Relaxed structures: Al0.9375Ga0.0625As0.1875Sb0.8125/InAs on InAs0.875Sb0.125(001)

Each layer is strained to the substrate's lattice, and an alloy is one quasirandom cell.

Bulk Al0.9375Ga0.0625As0.1875Sb0.8125, strained in its (001) plane (15 Al, 3 As, 1 Ga and 13 Sb atoms), relaxed in r2SCAN+rVV10:
32
Lattice="8.6847 0 0 0 8.6847 0 0 0 11.9879" pbc="T T T"
Ga 4.312 4.44 0.649
Al 0.018 4.348 0.715
Al 4.242 8.586 0.743
Al 0.11 8.675 0.831
Sb 2.19 4.358 2.226
Sb 6.486 4.361 2.214
As 2.196 8.665 2.211
Sb 6.498 8.668 2.206
Al 2.191 2.059 3.63
Al 6.497 2.149 3.743
Al 2.176 6.622 3.653
Al 6.512 6.537 3.769
Sb 0.039 2.133 5.242
Sb 4.304 2.13 5.244
Sb 0.041 6.55 5.243
Sb 4.304 6.553 5.245
Al 4.32 4.341 6.718
Al 0.023 4.357 6.744
Al 4.235 8.683 6.836
Al 0.112 8.667 6.857
Sb 2.189 4.359 8.282
Sb 6.496 4.368 8.271
As 2.193 8.66 8.279
Sb 6.497 8.666 8.265
Al 2.182 2.064 9.658
Al 6.511 2.157 9.768
Al 2.271 6.612 9.75
Al 6.395 6.54 9.858
Sb 0.042 2.131 11.238
Sb 4.309 2.148 11.248
Sb 0.027 6.551 11.227
As 4.298 6.552 11.244

Bulk InAs, strained in its (001) plane (InAs), relaxed in r2SCAN+rVV10:
{"group": "I-4m2", "cell": {"a": 4.342, "c": 6.024}, "sites": [["As", "2d", 0, 0.5, 0.75], ["In", "2a", 0, 0, 0]]}

A superlattice of the two layers (22 Al, 28 As, 2 Ga, 24 In and 20 Sb atoms), relaxed in r2SCAN:
96
Lattice="8.6847 0 0 0 8.6847 0 0 0 36.047" pbc="T T T"
Al 0.001 4.339 0.701
Al 0.099 0.002 0.771
Al 4.243 0.005 0.781
Ga 4.344 4.344 0.759
As 2.166 0.006 2.191
Sb 6.519 0.006 2.199
Sb 2.161 4.337 2.231
Sb 6.526 4.337 2.267
Al 2.159 2.054 3.642
Al 2.17 6.631 3.619
Al 6.526 2.133 3.778
Al 6.517 6.552 3.755
Sb 4.299 2.126 5.227
Sb 0.046 6.557 5.23
Sb 4.299 6.557 5.217
Sb 0.045 2.13 5.284
Al 4.318 4.344 6.694
Al 0.025 4.371 6.743
Al 4.233 8.681 6.818
Al 0.115 8.656 6.863
Sb 2.195 4.363 8.268
Sb 6.491 4.371 8.255
As 2.198 8.656 8.266
Sb 6.492 8.662 8.252
Al 2.184 2.061 9.638
Al 2.274 6.615 9.733
Al 6.509 2.156 9.751
Al 6.393 6.538 9.842
Sb 0.044 2.126 11.217
Sb 4.305 2.146 11.227
Sb 0.03 6.554 11.205
As 4.295 6.557 11.219
Ga 4.296 4.447 12.602
Al 0.031 4.348 12.674
Al 4.244 8.583 12.71
Al 0.108 8.672 12.805
Sb 6.481 4.366 14.131
Sb 2.193 4.362 14.202
As 2.2 8.658 14.181
Sb 6.493 8.661 14.181
Al 2.204 2.052 15.597
Al 2.178 6.627 15.643
Al 6.479 2.178 15.669
Al 6.509 6.506 15.721
Sb 0.018 2.155 17.125
Sb 4.32 2.149 17.193
Sb 0.022 6.53 17.19
Sb 4.322 6.533 17.205
In 8.678 0.019 18.926
In 0.031 4.324 18.891
In 4.311 4.338 18.917
In 4.349 0.002 18.96
As 2.162 0.006 20.442
As 2.164 4.335 20.447
As 6.52 4.336 20.388
As 6.522 0.006 20.45
In 6.516 2.187 21.94
In 2.164 6.515 21.944
In 6.52 6.498 21.928
In 2.169 2.169 21.958
As 4.347 2.175 23.449
As 4.346 6.51 23.436
As 8.68 6.51 23.45
As 8.681 2.175 23.456
In 4.345 8.682 24.95
In 0 4.344 24.962
In 4.342 4.346 24.954
In 8.683 8.683 24.956
As 2.173 4.344 26.463
As 6.512 4.344 26.461
As 2.173 8.683 26.461
As 6.512 8.684 26.46
In 2.173 2.173 27.97
In 6.513 2.171 27.965
In 2.172 6.512 27.972
In 6.514 6.514 27.967
As 4.347 2.174 29.475
As 8.681 2.174 29.473
As 4.347 6.51 29.475
As 8.681 6.51 29.476
In 0.001 0.001 30.975
In 4.359 4.343 30.988
In 8.67 4.341 30.988
In 4.342 8.683 30.973
As 2.174 0.001 32.477
As 6.512 0 32.477
As 2.172 4.342 32.468
As 6.514 4.341 32.528
In 6.507 2.144 34.015
In 2.179 2.178 33.974
In 2.174 6.507 33.972
In 6.512 6.539 34.013
As 0.02 2.152 35.511
As 4.323 2.16 35.523
As 0.02 6.531 35.517
As 4.323 6.526 35.523
